Relaxed structures from a DFT study of H at the Σ17 (410)[001] symmetric tilt grain boundary in fcc Cu

They can include metastable forms and reference structures, such as a clean host or a free molecule. Learned potentials proposed many of the starting structures, and made any amorphous part.

A periodic cell (Cu161H), relaxed in r2SCAN with the first 27 atoms held:
162
Lattice="5.3635 -7.3714 0 5.3635 7.3714 0 0 0 23.923" pbc="T T T"
Cu 3.576 -4.219 0
Cu 7.151 -4.219 0
Cu 1.788 -2.368 0
Cu 5.363 -2.368 0
Cu 8.939 -2.368 0
Cu 3.576 -0.563 0
Cu 7.151 -0.563 0
Cu 5.363 3.152 0
Cu 5.363 6.808 0
Cu 5.363 -5.794 1.153
Cu 3.576 1.577 1.153
Cu 7.151 1.577 1.153
Cu 1.788 -0.205 1.53
Cu 5.363 -0.205 1.53
Cu 8.939 -0.205 1.53
Cu 3.576 -2.046 1.851
Cu 7.151 -2.046 1.851
Cu 5.363 5.325 1.851
Cu 3.576 -2.046 22.072
Cu 7.151 -2.046 22.072
Cu 5.363 5.325 22.072
Cu 1.788 -0.205 22.393
Cu 5.363 -0.205 22.393
Cu 8.939 -0.205 22.393
Cu 5.363 -5.794 22.77
Cu 3.576 1.577 22.77
Cu 7.151 1.577 22.77
Cu 5.364 -3.661 2.201
Cu 3.575 3.709 2.204
Cu 7.151 3.709 2.205
Cu 1.788 2.006 2.742
Cu 5.364 2.005 2.746
Cu 8.939 2.006 2.743
Cu 5.364 -7.178 3.211
Cu 3.578 0.195 3.212
Cu 7.151 0.195 3.213
Cu 1.793 -1.549 3.621
Cu 5.365 -1.549 3.62
Cu 8.938 -1.549 3.621
Cu 3.579 -3.25 4.039
Cu 7.15 -3.249 4.039
Cu 5.364 4.122 4.036
Cu 5.365 -4.962 4.448
Cu 3.575 2.406 4.455
Cu 7.156 2.406 4.456
Cu 1.79 0.656 4.903
Cu 5.366 0.657 4.915
Cu 8.942 0.655 4.905
Cu 3.585 -1.09 5.367
Cu 7.15 -1.09 5.368
Cu 5.367 6.275 5.362
Cu 5.366 -2.817 5.803
Cu 7.16 4.549 5.792
Cu 3.575 4.55 5.794
Cu 3.589 -4.546 6.217
Cu 7.147 -4.544 6.213
Cu 5.369 2.829 6.203
Cu 5.368 -6.267 6.621
Cu 3.57 1.106 6.635
Cu 7.169 1.106 6.638
Cu 1.79 -0.643 7.072
Cu 5.373 -0.628 7.101
Cu 8.948 -0.645 7.075
Cu 3.581 -2.388 7.546
Cu 7.153 -2.388 7.548
Cu 5.371 4.969 7.536
Cu 5.37 -4.121 7.983
Cu 3.571 3.257 7.956
Cu 7.172 3.257 7.958
Cu 1.767 1.549 8.403
Cu 8.975 1.541 8.414
Cu 5.372 1.565 8.367
Cu 3.547 -0.169 8.788
Cu 7.203 -0.17 8.802
Cu 5.373 7.187 8.769
Cu 1.786 -1.986 9.243
Cu 5.363 -1.978 9.236
Cu 8.949 -1.993 9.239
Cu 3.604 -3.701 9.782
Cu 7.139 -3.702 9.789
Cu 5.378 3.672 9.784
Cu 7.179 2.047 10.118
Cu 3.573 2.058 10.12
Cu 5.374 -5.346 10.249
Cu 5.366 0.217 10.424
Cu 1.715 0.229 10.547
Cu 9.052 0.226 10.584
Cu 3.565 -1.561 10.812
Cu 7.154 -1.564 10.809
Cu 5.38 5.82 10.819
Cu 5.37 -3.168 11.959
H 9.994 -0.477 11.96
Cu 3.591 0.571 11.959
Cu 7.132 0.571 11.959
Cu 1.81 2.375 11.96
Cu 5.371 2.378 11.96
Cu 8.907 2.417 11.96
Cu 3.571 4.195 11.951
Cu 7.134 4.258 11.968
Cu 3.567 -1.565 13.108
Cu 7.156 -1.57 13.108
Cu 5.373 5.811 13.1
Cu 9.051 0.225 13.336
Cu 1.712 0.222 13.368
Cu 5.365 0.216 13.494
Cu 5.374 -5.351 13.67
Cu 7.178 2.046 13.801
Cu 3.571 2.055 13.799
Cu 3.605 -3.705 14.138
Cu 7.139 -3.705 14.134
Cu 5.375 3.667 14.138
Cu 1.784 -1.992 14.673
Cu 5.365 -1.98 14.685
Cu 8.947 -1.995 14.685
Cu 3.547 -0.172 15.132
Cu 7.202 -0.173 15.117
Cu 5.372 7.182 15.149
Cu 1.766 1.544 15.517
Cu 8.976 1.537 15.507
Cu 5.371 1.561 15.554
Cu 5.369 -4.124 15.939
Cu 3.569 3.253 15.964
Cu 7.171 3.253 15.963
Cu 3.58 -2.391 16.372
Cu 7.151 -2.39 16.374
Cu 5.37 4.967 16.385
Cu 1.788 -0.647 16.847
Cu 5.371 -0.629 16.822
Cu 8.948 -0.646 16.846
Cu 5.368 -6.272 17.299
Cu 3.569 1.103 17.287
Cu 7.168 1.102 17.283
Cu 3.589 -4.548 17.704
Cu 7.147 -4.545 17.709
Cu 5.369 2.828 17.718
Cu 5.364 -2.818 18.118
Cu 3.573 4.548 18.128
Cu 7.16 4.547 18.129
Cu 3.584 -1.091 18.554
Cu 7.15 -1.091 18.554
Cu 5.367 6.275 18.56
Cu 1.79 0.654 19.017
Cu 5.367 0.656 19.006
Cu 8.942 0.654 19.016
Cu 5.364 -4.964 19.474
Cu 3.574 2.406 19.467
Cu 7.156 2.404 19.466
Cu 3.579 -3.249 19.884
Cu 7.149 -3.248 19.884
Cu 5.364 4.122 19.887
Cu 1.792 -1.549 20.3
Cu 5.365 -1.549 20.3
Cu 8.937 -1.549 20.301
Cu 5.364 -7.179 20.712
Cu 3.578 0.195 20.711
Cu 7.15 0.195 20.71
Cu 1.788 2.006 21.18
Cu 5.364 2.005 21.176
Cu 8.939 2.006 21.18
Cu 5.363 -3.661 21.72
Cu 3.575 3.709 21.717
Cu 7.151 3.71 21.717

A periodic cell (Cu162H), relaxed in r2SCAN with the first 27 atoms held:
163
Lattice="5.3635 -7.3714 0 5.3635 7.3714 0 0 0 23.923" pbc="T T T"
Cu 3.576 -4.219 0
Cu 7.151 -4.219 0
Cu 1.788 -2.368 0
Cu 5.363 -2.368 0
Cu 8.939 -2.368 0
Cu 3.576 -0.563 0
Cu 7.151 -0.563 0
Cu 5.363 3.152 0
Cu 5.363 6.808 0
Cu 5.363 -5.794 1.153
Cu 3.576 1.577 1.153
Cu 7.151 1.577 1.153
Cu 1.788 -0.205 1.53
Cu 5.363 -0.205 1.53
Cu 8.939 -0.205 1.53
Cu 3.576 -2.046 1.851
Cu 7.151 -2.046 1.851
Cu 5.363 5.325 1.851
Cu 3.576 -2.046 22.072
Cu 7.151 -2.046 22.072
Cu 5.363 5.325 22.072
Cu 1.788 -0.205 22.393
Cu 5.363 -0.205 22.393
Cu 8.939 -0.205 22.393
Cu 5.363 -5.794 22.77
Cu 3.576 1.577 22.77
Cu 7.151 1.577 22.77
Cu 5.364 -3.662 2.193
Cu 3.576 3.709 2.193
Cu 7.151 3.709 2.192
Cu 1.788 2.005 2.733
Cu 5.364 2.003 2.733
Cu 8.94 2.005 2.733
Cu 5.365 -7.18 3.203
Cu 3.577 0.19 3.202
Cu 7.152 0.191 3.202
Cu 1.79 -1.552 3.609
Cu 5.366 -1.553 3.61
Cu 8.942 -1.552 3.609
Cu 3.577 -3.254 4.021
Cu 7.154 -3.254 4.02
Cu 5.365 4.118 4.02
Cu 5.366 -4.97 4.434
Cu 3.579 2.401 4.432
Cu 7.153 2.401 4.432
Cu 1.792 0.649 4.89
Cu 5.367 0.647 4.893
Cu 8.941 0.649 4.89
Cu 3.581 -1.102 5.346
Cu 7.157 -1.101 5.346
Cu 5.368 6.272 5.346
Cu 5.37 -2.829 5.77
Cu 3.582 4.544 5.769
Cu 7.156 4.545 5.77
Cu 3.579 -4.551 6.178
Cu 7.16 -4.552 6.178
Cu 5.369 2.82 6.177
Cu 5.37 -6.277 6.601
Cu 3.585 1.092 6.606
Cu 7.155 1.092 6.606
Cu 1.796 -0.652 7.059
Cu 5.372 -0.659 7.061
Cu 8.946 -0.652 7.059
Cu 3.583 -2.407 7.511
Cu 7.162 -2.407 7.511
Cu 5.372 4.968 7.513
Cu 5.372 -4.124 7.924
Cu 3.594 3.246 7.925
Cu 7.15 3.246 7.925
Cu 1.801 1.545 8.342
Cu 5.372 1.542 8.35
Cu 8.941 1.545 8.342
Cu 3.591 -0.205 8.751
Cu 7.157 -0.206 8.751
Cu 5.373 7.179 8.75
Cu 1.792 -2.006 9.211
Cu 5.375 -2.022 9.226
Cu 8.956 -2.007 9.212
Cu 3.563 -3.711 9.728
Cu 7.184 -3.711 9.727
Cu 5.374 3.661 9.764
Cu 5.372 -5.333 10.078
Cu 3.591 2.034 10.102
Cu 7.157 2.034 10.102
Cu 1.805 0.192 10.419
Cu 5.376 0.185 10.433
Cu 8.946 0.192 10.419
Cu 3.579 -1.592 10.807
Cu 7.173 -1.593 10.809
Cu 5.374 5.799 10.807
Cu 5.375 -6.814 11.957
H 5.382 -4.89 11.952
Cu 5.373 -3.06 12.003
Cu 3.582 0.555 11.957
Cu 7.169 0.556 11.957
Cu 1.84 2.394 11.958
Cu 5.373 2.353 11.958
Cu 8.909 2.396 11.957
Cu 3.612 4.222 11.97
Cu 7.134 4.22 11.96
Cu 3.565 -1.585 13.117
Cu 7.181 -1.585 13.118
Cu 5.374 5.8 13.115
Cu 1.802 0.2 13.499
Cu 5.374 0.188 13.484
Cu 8.946 0.198 13.499
Cu 5.372 -5.326 13.836
Cu 3.59 2.035 13.814
Cu 7.156 2.034 13.814
Cu 3.561 -3.708 14.189
Cu 7.183 -3.708 14.189
Cu 5.373 3.661 14.156
Cu 1.787 -2.002 14.713
Cu 5.372 -2.02 14.688
Cu 8.958 -2.003 14.711
Cu 3.588 -0.201 15.17
Cu 7.156 -0.201 15.17
Cu 5.372 7.184 15.17
Cu 1.801 1.549 15.579
Cu 5.371 1.543 15.572
Cu 8.942 1.549 15.579
Cu 5.371 -4.122 15.994
Cu 3.594 3.246 15.993
Cu 7.149 3.246 15.993
Cu 3.581 -2.404 16.408
Cu 7.161 -2.405 16.408
Cu 5.371 4.97 16.408
Cu 5.37 -0.657 16.858
Cu 1.795 -0.649 16.864
Cu 8.946 -0.649 16.864
Cu 5.37 -6.275 17.321
Cu 3.584 1.093 17.315
Cu 7.155 1.093 17.315
Cu 3.579 -4.549 17.743
Cu 7.159 -4.548 17.743
Cu 5.369 2.822 17.744
Cu 5.368 -2.828 18.15
Cu 3.581 4.545 18.151
Cu 7.155 4.545 18.151
Cu 3.58 -1.099 18.575
Cu 7.156 -1.098 18.576
Cu 5.368 6.275 18.576
Cu 5.367 0.648 19.028
Cu 1.793 0.651 19.032
Cu 8.941 0.651 19.032
Cu 5.366 -4.968 19.489
Cu 3.579 2.402 19.489
Cu 7.153 2.402 19.489
Cu 3.577 -3.251 19.902
Cu 7.154 -3.252 19.901
Cu 5.366 4.12 19.902
Cu 1.789 -1.551 20.311
Cu 5.365 -1.551 20.311
Cu 8.941 -1.551 20.311
Cu 5.364 -7.179 20.72
Cu 3.578 0.191 20.721
Cu 7.152 0.192 20.721
Cu 1.789 2.006 21.189
Cu 5.364 2.005 21.189
Cu 8.94 2.006 21.19
Cu 5.364 -3.661 21.729
Cu 3.577 3.71 21.729
Cu 7.151 3.71 21.729

A slab (Cu161H), relaxed in r2SCAN with the first 27 atoms held:
162
Lattice="5.3635 -7.3714 0 5.3635 7.3714 0 0 0 35.94" pbc="T T F"
Cu 3.577 -2.036 16.774
Cu 7.152 -2.036 16.774
Cu 5.364 5.335 16.774
Cu 1.789 -0.191 17.088
Cu 5.364 -0.191 17.088
Cu 8.94 -0.191 17.088
Cu 5.364 -5.777 17.466
Cu 3.577 1.594 17.466
Cu 7.152 1.594 17.466
Cu 3.577 -4.198 18.611
Cu 7.152 -4.198 18.611
Cu 1.789 -2.352 18.621
Cu 5.364 -2.352 18.621
Cu 8.94 -2.352 18.621
Cu 3.577 -0.542 18.62
Cu 7.152 -0.542 18.62
Cu 5.364 3.173 18.611
Cu 5.364 6.829 18.62
Cu 5.364 -5.769 19.77
Cu 3.577 1.602 19.77
Cu 7.152 1.602 19.77
Cu 1.789 -0.186 20.148
Cu 5.364 -0.186 20.148
Cu 8.94 -0.186 20.148
Cu 3.577 -2.028 20.471
Cu 7.152 -2.028 20.471
Cu 5.364 5.343 20.471
Cu 5.373 -6.651 6.474
Cu 3.586 0.721 6.474
Cu 7.162 0.72 6.473
Cu 1.798 2.408 6.861
Cu 5.374 2.408 6.861
Cu 8.95 2.408 6.861
Cu 5.374 -3.244 7.255
Cu 3.585 4.128 7.256
Cu 7.161 4.128 7.255
Cu 3.586 -1.518 7.617
Cu 7.162 -1.518 7.617
Cu 5.374 5.854 7.618
Cu 1.798 0.188 8.032
Cu 5.374 0.188 8.032
Cu 8.949 0.188 8.033
Cu 5.373 -5.395 8.53
Cu 3.586 1.976 8.531
Cu 7.161 1.976 8.53
Cu 3.586 -3.642 8.947
Cu 7.162 -3.642 8.947
Cu 5.374 3.73 8.947
Cu 1.799 -1.917 9.366
Cu 5.375 -1.917 9.366
Cu 8.951 -1.917 9.367
Cu 3.586 -0.196 9.805
Cu 7.161 -0.196 9.806
Cu 5.374 7.176 9.805
Cu 1.798 1.533 10.245
Cu 5.374 1.533 10.245
Cu 8.949 1.533 10.245
Cu 5.374 -4.102 10.678
Cu 3.587 3.27 10.678
Cu 7.162 3.269 10.679
Cu 3.585 -2.37 11.11
Cu 7.161 -2.37 11.11
Cu 5.374 5.002 11.11
Cu 1.796 -0.637 11.543
Cu 5.372 -0.637 11.544
Cu 8.948 -0.637 11.543
Cu 5.371 -6.271 11.99
Cu 3.583 1.101 11.989
Cu 7.158 1.101 11.99
Cu 3.582 -4.54 12.421
Cu 7.158 -4.54 12.421
Cu 5.37 2.831 12.421
Cu 5.369 -2.813 12.841
Cu 3.582 4.559 12.842
Cu 7.157 4.559 12.843
Cu 3.58 -1.081 13.274
Cu 7.156 -1.081 13.274
Cu 5.368 6.29 13.274
Cu 1.792 0.661 13.716
Cu 5.367 0.662 13.715
Cu 8.943 0.662 13.716
Cu 5.368 -4.961 14.171
Cu 3.579 2.411 14.171
Cu 7.155 2.411 14.172
Cu 3.579 -3.24 14.59
Cu 7.154 -3.24 14.59
Cu 5.366 4.13 14.591
Cu 1.79 -1.539 15.009
Cu 5.366 -1.538 15.006
Cu 8.942 -1.539 15.008
Cu 5.366 -7.165 15.417
Cu 3.578 0.206 15.417
Cu 7.153 0.206 15.417
Cu 1.79 2.017 15.878
Cu 5.365 2.017 15.877
Cu 8.941 2.017 15.877
Cu 5.365 -3.649 16.418
Cu 3.577 3.722 16.419
Cu 7.153 3.723 16.42
Cu 5.364 -3.642 20.82
Cu 3.579 3.73 20.821
Cu 7.15 3.73 20.821
Cu 1.79 2.025 21.355
Cu 5.365 2.024 21.359
Cu 8.939 2.027 21.354
Cu 5.363 -7.158 21.821
Cu 3.579 0.213 21.823
Cu 7.152 0.213 21.822
Cu 1.791 -1.529 22.235
Cu 5.365 -1.532 22.234
Cu 8.938 -1.531 22.233
Cu 3.579 -3.231 22.649
Cu 7.152 -3.233 22.645
Cu 5.365 4.141 22.656
Cu 5.364 -4.949 23.061
Cu 3.58 2.423 23.058
Cu 7.152 2.426 23.061
Cu 1.791 0.674 23.512
Cu 5.371 0.668 23.524
Cu 8.938 0.677 23.512
Cu 3.587 -1.072 23.976
Cu 7.151 -1.076 23.974
Cu 5.361 6.302 23.965
Cu 5.373 -2.802 24.403
Cu 3.572 4.569 24.404
Cu 7.164 4.576 24.405
Cu 3.582 -4.517 24.817
Cu 7.157 -4.52 24.808
Cu 5.371 2.845 24.822
Cu 5.363 -6.243 25.24
Cu 3.589 1.124 25.232
Cu 7.157 1.12 25.241
Cu 1.786 -0.625 25.68
Cu 5.383 -0.634 25.723
Cu 8.935 -0.624 25.684
Cu 5.364 5.014 26.134
Cu 3.601 -2.35 26.163
Cu 7.154 -2.355 26.173
Cu 5.369 -4.058 26.582
Cu 3.593 3.293 26.565
Cu 7.152 3.305 26.559
Cu 1.79 1.564 26.956
Cu 5.382 1.557 26.993
Cu 8.934 1.579 26.971
Cu 3.571 -0.166 27.364
Cu 7.179 -0.205 27.436
Cu 5.351 7.195 27.382
Cu 1.793 -1.964 27.887
Cu 8.916 -1.955 27.909
Cu 5.45 -1.986 28.011
Cu 3.565 -3.683 28.309
Cu 7.195 -3.729 28.278
Cu 5.356 3.7 28.317
Cu 5.37 -5.389 28.661
Cu 3.596 1.95 28.666
Cu 7.147 1.97 28.659
Cu 1.782 0.266 29.043
Cu 8.961 0.278 29.042
Cu 5.393 0.242 29.075
Cu 3.561 -1.414 29.432
Cu 5.387 5.945 29.432
H 5.224 -1.349 29.691

A slab (Cu161), relaxed in r2SCAN with the first 27 atoms held:
161
Lattice="5.3635 -7.3714 0 5.3635 7.3714 0 0 0 35.94" pbc="T T F"
Cu 3.577 -2.036 16.774
Cu 7.152 -2.036 16.774
Cu 5.364 5.335 16.774
Cu 1.789 -0.192 17.088
Cu 5.364 -0.192 17.088
Cu 8.94 -0.192 17.088
Cu 5.364 -5.778 17.466
Cu 3.577 1.594 17.466
Cu 7.152 1.594 17.466
Cu 3.577 -4.199 18.61
Cu 7.152 -4.199 18.61
Cu 1.789 -2.353 18.621
Cu 5.364 -2.353 18.621
Cu 8.94 -2.353 18.621
Cu 3.577 -0.543 18.62
Cu 7.152 -0.543 18.62
Cu 5.364 3.173 18.61
Cu 5.364 6.829 18.62
Cu 5.364 -5.77 19.77
Cu 3.577 1.602 19.77
Cu 7.152 1.602 19.77
Cu 1.789 -0.186 20.148
Cu 5.364 -0.186 20.148
Cu 8.94 -0.186 20.148
Cu 3.577 -2.029 20.471
Cu 7.152 -2.029 20.471
Cu 5.364 5.343 20.471
Cu 5.374 -6.65 6.474
Cu 3.586 0.722 6.474
Cu 7.163 0.721 6.474
Cu 1.798 2.409 6.862
Cu 5.375 2.409 6.862
Cu 8.95 2.409 6.862
Cu 5.374 -3.242 7.256
Cu 3.586 4.128 7.256
Cu 7.162 4.128 7.257
Cu 3.586 -1.517 7.618
Cu 7.163 -1.517 7.618
Cu 5.374 5.854 7.618
Cu 1.798 0.189 8.033
Cu 5.374 0.188 8.033
Cu 8.95 0.189 8.034
Cu 5.374 -5.394 8.531
Cu 3.586 1.977 8.531
Cu 7.162 1.977 8.531
Cu 3.586 -3.641 8.948
Cu 7.162 -3.641 8.948
Cu 5.375 3.731 8.948
Cu 1.799 -1.916 9.367
Cu 5.375 -1.916 9.367
Cu 8.951 -1.917 9.367
Cu 3.586 -0.195 9.805
Cu 7.162 -0.196 9.806
Cu 5.374 7.176 9.806
Cu 1.798 1.534 10.245
Cu 5.374 1.533 10.245
Cu 8.95 1.534 10.245
Cu 5.374 -4.101 10.679
Cu 3.587 3.27 10.679
Cu 7.162 3.27 10.679
Cu 3.586 -2.369 11.111
Cu 7.162 -2.369 11.111
Cu 5.374 5.002 11.111
Cu 1.797 -0.636 11.543
Cu 5.372 -0.636 11.544
Cu 8.948 -0.636 11.544
Cu 5.371 -6.27 11.99
Cu 3.583 1.101 11.99
Cu 7.159 1.101 11.99
Cu 3.583 -4.54 12.421
Cu 7.158 -4.54 12.421
Cu 5.371 2.832 12.421
Cu 5.369 -2.812 12.842
Cu 3.582 4.559 12.842
Cu 7.157 4.559 12.843
Cu 3.58 -1.081 13.274
Cu 7.156 -1.081 13.273
Cu 5.369 6.291 13.274
Cu 1.792 0.662 13.716
Cu 5.367 0.662 13.716
Cu 8.943 0.662 13.715
Cu 5.368 -4.96 14.171
Cu 3.579 2.411 14.171
Cu 7.155 2.411 14.171
Cu 3.579 -3.241 14.591
Cu 7.154 -3.24 14.591
Cu 5.366 4.131 14.591
Cu 1.791 -1.538 15.009
Cu 5.367 -1.538 15.008
Cu 8.942 -1.538 15.008
Cu 5.366 -7.165 15.417
Cu 3.578 0.207 15.417
Cu 7.154 0.207 15.417
Cu 1.79 2.017 15.878
Cu 5.366 2.017 15.878
Cu 8.941 2.017 15.878
Cu 5.365 -3.649 16.419
Cu 3.578 3.723 16.419
Cu 7.153 3.723 16.419
Cu 5.364 -3.642 20.821
Cu 3.577 3.729 20.821
Cu 7.152 3.73 20.822
Cu 1.789 2.024 21.356
Cu 5.366 2.027 21.355
Cu 8.94 2.027 21.355
Cu 5.364 -7.158 21.821
Cu 3.578 0.213 21.821
Cu 7.153 0.214 21.821
Cu 1.789 -1.53 22.235
Cu 5.366 -1.531 22.235
Cu 8.939 -1.531 22.235
Cu 3.578 -3.232 22.649
Cu 7.152 -3.234 22.645
Cu 5.363 4.141 22.648
Cu 5.365 -4.95 23.063
Cu 3.579 2.421 23.064
Cu 7.153 2.425 23.064
Cu 1.79 0.674 23.517
Cu 5.37 0.675 23.515
Cu 8.939 0.676 23.514
Cu 3.584 -1.069 23.969
Cu 7.156 -1.073 23.97
Cu 5.363 6.303 23.969
Cu 5.374 -2.802 24.402
Cu 3.576 4.57 24.404
Cu 7.157 4.574 24.398
Cu 3.583 -4.521 24.818
Cu 7.158 -4.521 24.813
Cu 5.37 2.849 24.818
Cu 5.364 -6.251 25.244
Cu 3.588 1.12 25.244
Cu 7.158 1.118 25.247
Cu 1.795 -0.623 25.691
Cu 5.382 -0.62 25.696
Cu 8.933 -0.62 25.697
Cu 3.589 -2.354 26.135
Cu 5.364 5.018 26.134
Cu 7.158 -2.35 26.157
Cu 5.367 -4.073 26.571
Cu 3.586 3.298 26.57
Cu 7.158 3.304 26.563
Cu 1.794 1.562 26.965
Cu 5.38 1.576 26.981
Cu 8.934 1.576 26.98
Cu 3.591 -0.179 27.393
Cu 5.36 7.193 27.393
Cu 7.157 -0.212 27.462
Cu 1.793 -1.969 27.885
Cu 5.407 -1.952 27.914
Cu 8.907 -1.951 27.916
Cu 3.595 -3.663 28.312
Cu 7.158 -3.697 28.268
Cu 5.356 3.708 28.313
Cu 5.375 -5.395 28.668
Cu 3.575 1.976 28.669
Cu 7.158 1.98 28.661
Cu 5.357 0.275 29.048
Cu 8.958 0.276 29.048
Cu 1.794 0.261 29.058
Cu 3.568 -1.428 29.435
Cu 5.382 5.943 29.436

A slab (Cu161H), relaxed in r2SCAN with the first 27 atoms held:
162
Lattice="5.3635 -7.3714 0 5.3635 7.3714 0 0 0 35.94" pbc="T T F"
Cu 3.577 -2.036 16.774
Cu 7.152 -2.036 16.774
Cu 5.364 5.335 16.774
Cu 1.789 -0.191 17.088
Cu 5.364 -0.191 17.088
Cu 8.94 -0.191 17.088
Cu 5.364 -5.777 17.466
Cu 3.577 1.594 17.466
Cu 7.152 1.594 17.466
Cu 3.577 -4.198 18.611
Cu 7.152 -4.198 18.611
Cu 1.789 -2.352 18.621
Cu 5.364 -2.352 18.621
Cu 8.94 -2.352 18.621
Cu 3.577 -0.542 18.62
Cu 7.152 -0.542 18.62
Cu 5.364 3.173 18.611
Cu 5.364 6.829 18.62
Cu 5.364 -5.769 19.77
Cu 3.577 1.602 19.77
Cu 7.152 1.602 19.77
Cu 1.789 -0.186 20.148
Cu 5.364 -0.186 20.148
Cu 8.94 -0.186 20.148
Cu 3.577 -2.028 20.471
Cu 7.152 -2.028 20.471
Cu 5.364 5.343 20.471
Cu 5.373 -6.651 6.475
Cu 3.587 0.72 6.474
Cu 7.162 0.72 6.474
Cu 1.798 2.408 6.862
Cu 5.374 2.408 6.861
Cu 8.949 2.408 6.861
Cu 5.373 -3.244 7.256
Cu 3.585 4.127 7.256
Cu 7.161 4.128 7.256
Cu 3.587 -1.518 7.618
Cu 7.162 -1.518 7.618
Cu 5.374 5.853 7.619
Cu 1.798 0.188 8.033
Cu 5.374 0.188 8.033
Cu 8.948 0.188 8.034
Cu 5.373 -5.395 8.531
Cu 3.586 1.976 8.531
Cu 7.161 1.976 8.531
Cu 3.586 -3.642 8.948
Cu 7.162 -3.642 8.948
Cu 5.374 3.73 8.947
Cu 1.799 -1.917 9.366
Cu 5.375 -1.917 9.367
Cu 8.95 -1.917 9.367
Cu 3.587 -0.197 9.806
Cu 7.161 -0.197 9.806
Cu 5.374 7.175 9.806
Cu 1.798 1.533 10.245
Cu 5.373 1.532 10.246
Cu 8.949 1.533 10.245
Cu 5.374 -4.102 10.679
Cu 3.587 3.269 10.679
Cu 7.162 3.269 10.679
Cu 3.585 -2.37 11.11
Cu 7.161 -2.37 11.111
Cu 5.374 5.002 11.11
Cu 1.796 -0.637 11.543
Cu 5.372 -0.637 11.545
Cu 8.948 -0.637 11.543
Cu 5.371 -6.271 11.99
Cu 3.583 1.1 11.99
Cu 7.158 1.1 11.99
Cu 3.582 -4.541 12.422
Cu 7.158 -4.54 12.421
Cu 5.37 2.831 12.422
Cu 5.369 -2.813 12.842
Cu 3.582 4.558 12.843
Cu 7.156 4.558 12.843
Cu 3.579 -1.082 13.274
Cu 7.156 -1.082 13.274
Cu 5.368 6.29 13.274
Cu 1.791 0.661 13.716
Cu 5.367 0.662 13.716
Cu 8.943 0.661 13.715
Cu 5.368 -4.961 14.171
Cu 3.579 2.411 14.171
Cu 7.155 2.411 14.172
Cu 3.578 -3.241 14.59
Cu 7.154 -3.241 14.59
Cu 5.366 4.13 14.591
Cu 1.79 -1.539 15.009
Cu 5.366 -1.538 15.007
Cu 8.942 -1.539 15.009
Cu 5.366 -7.165 15.418
Cu 3.578 0.206 15.416
Cu 7.154 0.206 15.417
Cu 1.79 2.017 15.878
Cu 5.365 2.017 15.877
Cu 8.941 2.017 15.877
Cu 5.365 -3.649 16.417
Cu 3.577 3.722 16.419
Cu 7.153 3.722 16.419
Cu 5.364 -3.642 20.821
Cu 3.58 3.73 20.822
Cu 7.15 3.73 20.819
Cu 1.79 2.024 21.355
Cu 5.366 2.024 21.36
Cu 8.939 2.026 21.354
Cu 5.364 -7.158 21.821
Cu 3.579 0.213 21.823
Cu 7.152 0.213 21.822
Cu 1.79 -1.53 22.235
Cu 5.365 -1.532 22.233
Cu 8.938 -1.531 22.234
Cu 3.577 -3.232 22.648
Cu 7.153 -3.234 22.645
Cu 5.367 4.141 22.656
Cu 5.363 -4.949 23.062
Cu 3.58 2.424 23.059
Cu 7.153 2.426 23.062
Cu 1.791 0.675 23.515
Cu 5.371 0.672 23.522
Cu 8.939 0.677 23.513
Cu 3.584 -1.07 23.973
Cu 7.154 -1.075 23.972
Cu 5.36 6.301 23.966
Cu 5.372 -2.801 24.402
Cu 3.579 4.568 24.405
Cu 7.16 4.574 24.407
Cu 3.58 -4.519 24.82
Cu 7.158 -4.521 24.811
Cu 5.373 2.842 24.827
Cu 5.364 -6.249 25.243
Cu 3.589 1.125 25.235
Cu 7.158 1.119 25.244
Cu 1.786 -0.624 25.683
Cu 5.381 -0.622 25.705
Cu 8.934 -0.622 25.691
Cu 3.589 -2.351 26.149
Cu 5.37 5.015 26.139
Cu 7.164 -2.353 26.156
Cu 5.365 -4.075 26.569
Cu 3.594 3.294 26.568
Cu 7.152 3.3 26.565
Cu 5.38 1.548 27.013
Cu 1.793 1.562 26.961
Cu 8.932 1.574 26.977
Cu 3.579 -0.173 27.373
Cu 5.355 7.19 27.388
Cu 7.156 -0.21 27.454
Cu 1.818 -1.965 27.908
Cu 5.408 -1.96 27.895
Cu 8.911 -1.955 27.908
Cu 3.583 -3.664 28.309
Cu 7.159 -3.701 28.264
Cu 5.362 3.702 28.315
Cu 5.364 -5.391 28.663
Cu 3.574 1.976 28.662
Cu 7.156 1.971 28.662
Cu 1.775 0.267 29.043
Cu 8.956 0.269 29.045
Cu 5.383 0.247 29.129
Cu 5.383 5.937 29.43
Cu 3.603 -1.401 29.469
H 4.837 -0.757 30.308
